Relaxed structures from a DFT study of these cases:
- SiH2Cl2 adsorbed on bare Ge(100), with buckled dimers (p(2×2))
- the reaction SiH2Cl2 → SiH2Cl* + Cl* on bare Ge(100), with buckled dimers (p(2×2))

They can include metastable forms and reference structures, such as a clean host or a free molecule. Learned potentials proposed many of the starting structures, and made any amorphous part.

A slab (Cl2Ge56H18Si), relaxed in r2SCAN+rVV10 with the first 32 atoms held:
77
Lattice="11.3135 0 0 0 11.3135 0 0 0 27.5" pbc="T T F"
H 3.683 0.842 6.007
H 9.322 0.855 6
H 4.815 1.974 6.007
H 10.459 1.992 6
H 0.855 3.665 6
H 6.498 3.683 6.007
H 1.992 4.802 6
H 7.63 4.815 6.007
H 3.665 6.511 6
H 9.34 6.498 6.007
H 4.802 7.648 6
H 10.472 7.63 6.007
H 0.842 9.34 6.007
H 6.511 9.322 6
H 1.974 10.472 6.007
H 7.648 10.459 6
Ge 2.828 0 6.938
Ge 8.485 0 6.938
Ge 0 2.828 6.938
Ge 5.657 2.828 6.938
Ge 2.828 5.657 6.938
Ge 8.485 5.657 6.938
Ge 0 8.485 6.938
Ge 5.657 8.485 6.938
Ge 1.414 1.414 8.352
Ge 7.071 1.414 8.352
Ge 4.243 4.243 8.352
Ge 9.899 4.243 8.352
Ge 1.414 7.071 8.352
Ge 7.071 7.071 8.352
Ge 4.243 9.899 8.352
Ge 9.899 9.899 8.352
Ge 11.293 0.015 9.759
Ge 8.528 2.784 9.766
Ge 2.788 2.874 9.754
Ge 0.008 5.646 9.756
Ge 5.653 5.656 9.767
Ge 2.864 8.449 9.759
Ge 8.449 8.525 9.758
Ge 5.671 11.305 9.755
Ge 4.228 1.439 11.066
Ge 7.093 4.208 11.106
Ge 9.881 7.084 11.081
Ge 1.418 9.883 11.076
Ge 9.915 1.397 11.277
Ge 1.388 4.258 11.255
Ge 4.259 7.053 11.251
Ge 7.066 9.927 11.252
Ge 2.789 0.052 12.417
Ge 5.645 2.812 12.495
Ge 8.481 5.667 12.483
Ge 11.281 8.504 12.457
Ge 0.008 2.832 12.731
Ge 2.843 5.639 12.704
Ge 5.677 8.477 12.688
Ge 8.485 11.305 12.741
Ge 4.156 9.973 13.922
Ge 1.582 1.441 14.04
Ge 1.369 7.143 14.007
Ge 7.108 1.562 14.095
Ge 4.199 4.085 14.08
Ge 9.742 4.208 14.071
Ge 7.215 7.111 14.079
Ge 9.887 9.737 14.056
Ge 6.344 4.962 14.844
Ge 4.952 0.744 14.912
Ge 10.542 6.36 14.886
Ge 0.496 10.837 15.136
Ge 2.281 9.075 15.22
Ge 3.21 2.416 15.71
Ge 8.041 3.28 15.685
Ge 8.894 8.096 15.699
Cl 0.072 11.287 17.247
H 4.054 7.545 17.421
Si 3.165 8.733 17.395
Cl 4.352 10.385 17.818
H 2.146 8.635 18.462

A slab (Cl2Ge56H18Si), relaxed in r2SCAN+rVV10 with the first 32 atoms held:
77
Lattice="11.3135 0 0 0 11.3135 0 0 0 27.5" pbc="T T F"
H 3.683 0.842 6.007
H 9.322 0.855 6
H 4.815 1.974 6.007
H 10.459 1.992 6
H 0.855 3.665 6
H 6.498 3.683 6.007
H 1.992 4.802 6
H 7.63 4.815 6.007
H 3.665 6.511 6
H 9.34 6.498 6.007
H 4.802 7.648 6
H 10.472 7.63 6.007
H 0.842 9.34 6.007
H 6.511 9.322 6
H 1.974 10.472 6.007
H 7.648 10.459 6
Ge 2.828 0 6.938
Ge 8.485 0 6.938
Ge 0 2.828 6.938
Ge 5.657 2.828 6.938
Ge 2.828 5.657 6.938
Ge 8.485 5.657 6.938
Ge 0 8.485 6.938
Ge 5.657 8.485 6.938
Ge 1.414 1.414 8.352
Ge 7.071 1.414 8.352
Ge 4.243 4.243 8.352
Ge 9.899 4.243 8.352
Ge 1.414 7.071 8.352
Ge 7.071 7.071 8.352
Ge 4.243 9.899 8.352
Ge 9.899 9.899 8.352
Ge 11.303 0.01 9.757
Ge 8.528 2.785 9.76
Ge 2.785 2.874 9.757
Ge 0.011 5.65 9.759
Ge 5.649 5.664 9.762
Ge 2.874 8.44 9.76
Ge 8.439 8.528 9.757
Ge 5.664 11.303 9.759
Ge 4.222 1.438 11.076
Ge 7.093 4.218 11.085
Ge 9.873 7.09 11.076
Ge 1.434 9.879 11.075
Ge 9.92 1.394 11.261
Ge 1.399 4.268 11.259
Ge 4.265 7.05 11.265
Ge 7.046 9.915 11.26
Ge 2.82 0.008 12.459
Ge 5.645 2.831 12.467
Ge 8.479 5.667 12.466
Ge 11.304 8.493 12.457
Ge 8.473 0.002 12.71
Ge 11.312 2.841 12.709
Ge 2.834 5.655 12.726
Ge 5.659 8.481 12.727
Ge 9.744 4.212 14.048
Ge 1.427 7.223 14.041
Ge 9.847 9.745 14.05
Ge 4.094 9.89 14.042
Ge 1.569 1.469 14.05
Ge 7.106 1.572 14.051
Ge 4.226 4.083 14.057
Ge 7.23 7.088 14.058
Ge 4.965 0.712 14.841
Ge 10.606 6.351 14.839
Ge 0.656 10.66 14.822
Ge 6.345 4.969 14.959
Ge 2.344 8.972 15.598
Ge 3.27 2.399 15.674
Ge 8.08 3.238 15.678
Ge 8.918 8.044 15.674
H 3.306 6.232 16.41
H 5.082 8.021 16.447
Si 4.329 6.978 17.158
Cl 5.806 5.501 17.521
Cl 3.702 7.561 18.997

A slab (Cl2Ge56H18Si), relaxed in r2SCAN+rVV10 with the first 32 atoms held:
77
Lattice="11.3135 0 0 0 11.3135 0 0 0 27.5" pbc="T T F"
H 3.683 0.842 6.007
H 9.322 0.855 6
H 4.815 1.974 6.007
H 10.459 1.992 6
H 0.855 3.665 6
H 6.498 3.683 6.007
H 1.992 4.802 6
H 7.63 4.815 6.007
H 3.665 6.511 6
H 9.34 6.498 6.007
H 4.802 7.648 6
H 10.472 7.63 6.007
H 0.842 9.34 6.007
H 6.511 9.322 6
H 1.974 10.472 6.007
H 7.648 10.459 6
Ge 2.828 0 6.938
Ge 8.485 0 6.938
Ge 0 2.828 6.938
Ge 5.657 2.828 6.938
Ge 2.828 5.657 6.938
Ge 8.485 5.657 6.938
Ge 0 8.485 6.938
Ge 5.657 8.485 6.938
Ge 1.414 1.414 8.352
Ge 7.071 1.414 8.352
Ge 4.243 4.243 8.352
Ge 9.899 4.243 8.352
Ge 1.414 7.071 8.352
Ge 7.071 7.071 8.352
Ge 4.243 9.899 8.352
Ge 9.899 9.899 8.352
Ge 5.659 0.005 9.765
Ge 11.304 0.005 9.763
Ge 8.531 2.784 9.753
Ge 2.79 2.868 9.767
Ge 0.02 5.634 9.754
Ge 5.648 5.67 9.759
Ge 2.864 8.445 9.754
Ge 8.442 8.527 9.758
Ge 4.22 1.44 11.112
Ge 7.092 4.215 11.073
Ge 9.902 7.091 11.057
Ge 1.453 9.89 11.09
Ge 4.248 7.051 11.247
Ge 9.918 1.398 11.256
Ge 1.392 4.252 11.271
Ge 7.045 9.924 11.251
Ge 8.502 5.661 12.426
Ge 11.297 8.495 12.445
Ge 2.807 0.031 12.498
Ge 5.667 2.851 12.497
Ge 8.458 0.024 12.704
Ge 0.012 2.8 12.733
Ge 2.822 5.664 12.719
Ge 5.6 8.528 12.69
Ge 7.105 7.03 13.94
Ge 9.713 4.166 14.031
Ge 1.47 7.271 14.043
Ge 9.981 9.876 13.971
Ge 1.534 1.389 14.088
Ge 7.087 1.563 14.085
Ge 4.176 4.093 14.086
Ge 4.046 9.871 14.088
Ge 4.927 0.703 14.834
Ge 10.731 6.227 14.798
Ge 6.319 4.929 14.905
Ge 8.99 7.988 15.179
Ge 0.593 10.725 15.237
Ge 3.233 2.376 15.667
Ge 8.058 3.248 15.711
Ge 2.377 8.917 15.74
Cl 11.033 -0.001 17.189
Si 8.35 8.235 17.45
H 7.524 9.45 17.636
Cl 7.149 6.597 17.896
H 9.487 8.216 18.395

A slab (Cl2Ge56H18Si), relaxed in r2SCAN+rVV10 with the first 32 atoms held:
77
Lattice="11.3135 0 0 0 11.3135 0 0 0 27.5" pbc="T T F"
H 3.683 0.842 6.007
H 9.322 0.855 6
H 4.815 1.974 6.007
H 10.459 1.992 6
H 0.855 3.665 6
H 6.498 3.683 6.007
H 1.992 4.802 6
H 7.63 4.815 6.007
H 3.665 6.511 6
H 9.34 6.498 6.007
H 4.802 7.648 6
H 10.472 7.63 6.007
H 0.842 9.34 6.007
H 6.511 9.322 6
H 1.974 10.472 6.007
H 7.648 10.459 6
Ge 2.828 0 6.938
Ge 8.485 0 6.938
Ge 0 2.828 6.938
Ge 5.657 2.828 6.938
Ge 2.828 5.657 6.938
Ge 8.485 5.657 6.938
Ge 0 8.485 6.938
Ge 5.657 8.485 6.938
Ge 1.414 1.414 8.352
Ge 7.071 1.414 8.352
Ge 4.243 4.243 8.352
Ge 9.899 4.243 8.352
Ge 1.414 7.071 8.352
Ge 7.071 7.071 8.352
Ge 4.243 9.899 8.352
Ge 9.899 9.899 8.352
Ge 11.307 0.007 9.76
Ge 8.532 2.783 9.757
Ge 2.783 2.874 9.759
Ge 0.007 5.651 9.759
Ge 5.65 5.666 9.761
Ge 2.875 8.441 9.76
Ge 8.437 8.53 9.76
Ge 5.663 11.301 9.757
Ge 4.216 1.429 11.074
Ge 7.097 4.219 11.077
Ge 9.873 7.092 11.079
Ge 1.439 9.876 11.082
Ge 9.922 1.393 11.261
Ge 1.394 4.27 11.26
Ge 4.267 7.053 11.264
Ge 7.043 9.919 11.263
Ge 5.654 2.82 12.446
Ge 2.825 0.002 12.476
Ge 8.478 5.664 12.469
Ge 11.31 8.487 12.462
Ge 8.476 0.003 12.712
Ge 11.311 2.84 12.714
Ge 2.83 5.663 12.718
Ge 5.652 8.488 12.734
Ge 7.097 1.569 14.049
Ge 4.23 4.083 14.018
Ge 9.861 9.754 14.046
Ge 1.568 1.472 14.06
Ge 9.74 4.209 14.056
Ge 7.234 7.107 14.061
Ge 1.439 7.226 14.055
Ge 4.082 9.871 14.077
Ge 4.959 0.701 14.842
Ge 10.614 6.349 14.83
Ge 0.675 10.651 14.821
Ge 6.352 4.968 14.885
Ge 3.284 2.415 15.659
Ge 8.061 3.245 15.683
Ge 8.939 8.047 15.668
Ge 2.341 8.958 15.661
H 3.533 6.27 16.489
H 5.777 5.343 16.86
Si 4.693 6.25 17.394
Cl 5.52 8.099 17.546
Cl 4.163 5.53 19.214

A slab (Cl2Ge56H18Si), relaxed in r2SCAN+rVV10 with the first 32 atoms held:
77
Lattice="11.3135 0 0 0 11.3135 0 0 0 27.5" pbc="T T F"
H 3.683 0.842 6.007
H 9.322 0.855 6
H 4.815 1.974 6.007
H 10.459 1.992 6
H 0.855 3.665 6
H 6.498 3.683 6.007
H 1.992 4.802 6
H 7.63 4.815 6.007
H 3.665 6.511 6
H 9.34 6.498 6.007
H 4.802 7.648 6
H 10.472 7.63 6.007
H 0.842 9.34 6.007
H 6.511 9.322 6
H 1.974 10.472 6.007
H 7.648 10.459 6
Ge 2.828 0 6.938
Ge 8.485 0 6.938
Ge 0 2.828 6.938
Ge 5.657 2.828 6.938
Ge 2.828 5.657 6.938
Ge 8.485 5.657 6.938
Ge 0 8.485 6.938
Ge 5.657 8.485 6.938
Ge 1.414 1.414 8.352
Ge 7.071 1.414 8.352
Ge 4.243 4.243 8.352
Ge 9.899 4.243 8.352
Ge 1.414 7.071 8.352
Ge 7.071 7.071 8.352
Ge 4.243 9.899 8.352
Ge 9.899 9.899 8.352
Ge 11.301 0.008 9.757
Ge 8.53 2.783 9.761
Ge 2.784 2.876 9.756
Ge 0.009 5.648 9.76
Ge 5.65 5.663 9.761
Ge 2.874 8.438 9.76
Ge 8.44 8.532 9.757
Ge 5.664 11.307 9.76
Ge 4.214 1.437 11.075
Ge 7.089 4.213 11.085
Ge 9.873 7.092 11.075
Ge 1.429 9.873 11.072
Ge 9.926 1.394 11.264
Ge 1.395 4.266 11.263
Ge 4.267 7.046 11.264
Ge 7.051 9.923 11.26
Ge 2.818 11.309 12.448
Ge 5.656 2.816 12.473
Ge 8.481 5.66 12.462
Ge 0.001 8.476 12.464
Ge 8.491 -0.001 12.72
Ge 0.011 2.826 12.722
Ge 2.837 5.649 12.727
Ge 5.659 8.488 12.714
Ge 9.759 4.226 14.046
Ge 4.088 9.889 14.014
Ge 1.582 1.445 14.062
Ge 7.116 1.573 14.055
Ge 4.212 4.075 14.072
Ge 7.218 7.104 14.057
Ge 1.465 7.231 14.062
Ge 9.878 9.747 14.053
Ge 6.354 4.958 14.833
Ge 10.638 6.359 14.844
Ge 0.708 10.617 14.831
Ge 4.997 0.676 14.883
Ge 3.275 2.378 15.705
Ge 8.057 3.285 15.657
Ge 8.93 8.043 15.654
Ge 2.415 8.946 15.654
H 8.555 0.033 16.654
Cl 5.906 10.411 17.309
Si 7.81 10.988 17.874
H 8.396 9.878 18.638
Cl 7.66 1.308 19.08

A slab (Cl2Ge56H18Si), relaxed in r2SCAN+rVV10 with the first 32 atoms held:
77
Lattice="11.3135 0 0 0 11.3135 0 0 0 27.5" pbc="T T F"
H 3.683 0.842 6.007
H 9.322 0.855 6
H 4.815 1.974 6.007
H 10.459 1.992 6
H 0.855 3.665 6
H 6.498 3.683 6.007
H 1.992 4.802 6
H 7.63 4.815 6.007
H 3.665 6.511 6
H 9.34 6.498 6.007
H 4.802 7.649 6
H 10.472 7.63 6.007
H 0.842 9.34 6.007
H 6.511 9.322 6
H 1.974 10.472 6.007
H 7.649 10.459 6
Ge 2.828 0 6.938
Ge 8.485 0 6.938
Ge 0 2.828 6.938
Ge 5.657 2.828 6.938
Ge 2.828 5.657 6.938
Ge 8.485 5.657 6.938
Ge 0 8.485 6.938
Ge 5.657 8.485 6.938
Ge 1.414 1.414 8.352
Ge 7.071 1.414 8.352
Ge 4.243 4.243 8.352
Ge 9.899 4.243 8.352
Ge 1.414 7.071 8.352
Ge 7.071 7.071 8.352
Ge 4.243 9.899 8.352
Ge 9.899 9.899 8.352
Ge 11.29 0.019 9.754
Ge 8.522 2.791 9.764
Ge 2.787 2.872 9.758
Ge 0.015 5.652 9.759
Ge 5.655 5.655 9.769
Ge 2.876 8.437 9.756
Ge 8.45 8.526 9.759
Ge 5.662 11.301 9.757
Ge 4.236 1.448 11.079
Ge 7.093 4.21 11.113
Ge 9.871 7.074 11.088
Ge 1.423 9.88 11.051
Ge 7.054 9.919 11.249
Ge 9.912 1.402 11.266
Ge 1.397 4.267 11.255
Ge 4.263 7.047 11.262
Ge 2.807 0.004 12.419
Ge 0.011 8.49 12.449
Ge 5.627 2.833 12.501
Ge 8.467 5.683 12.491
Ge 8.451 0.023 12.717
Ge 11.293 2.863 12.714
Ge 2.867 5.614 12.723
Ge 5.701 8.451 12.703
Ge 4.193 9.957 13.941
Ge 1.592 1.507 14.018
Ge 1.371 7.108 14.013
Ge 9.817 9.729 14.021
Ge 7.117 1.603 14.097
Ge 4.274 4.104 14.088
Ge 9.702 4.194 14.081
Ge 7.196 7.038 14.076
Ge 0.55 10.774 14.793
Ge 4.973 0.754 14.887
Ge 10.526 6.342 14.865
Ge 6.239 5.075 15.224
Ge 2.309 9.038 15.21
Ge 3.248 2.431 15.689
Ge 8.869 8.067 15.667
Ge 8.037 3.278 15.751
Cl 5.531 5.816 17.191
Si 2.897 8.944 17.52
Cl 4.668 9.992 17.735
H 3.109 7.565 18.007
H 1.878 9.639 18.34
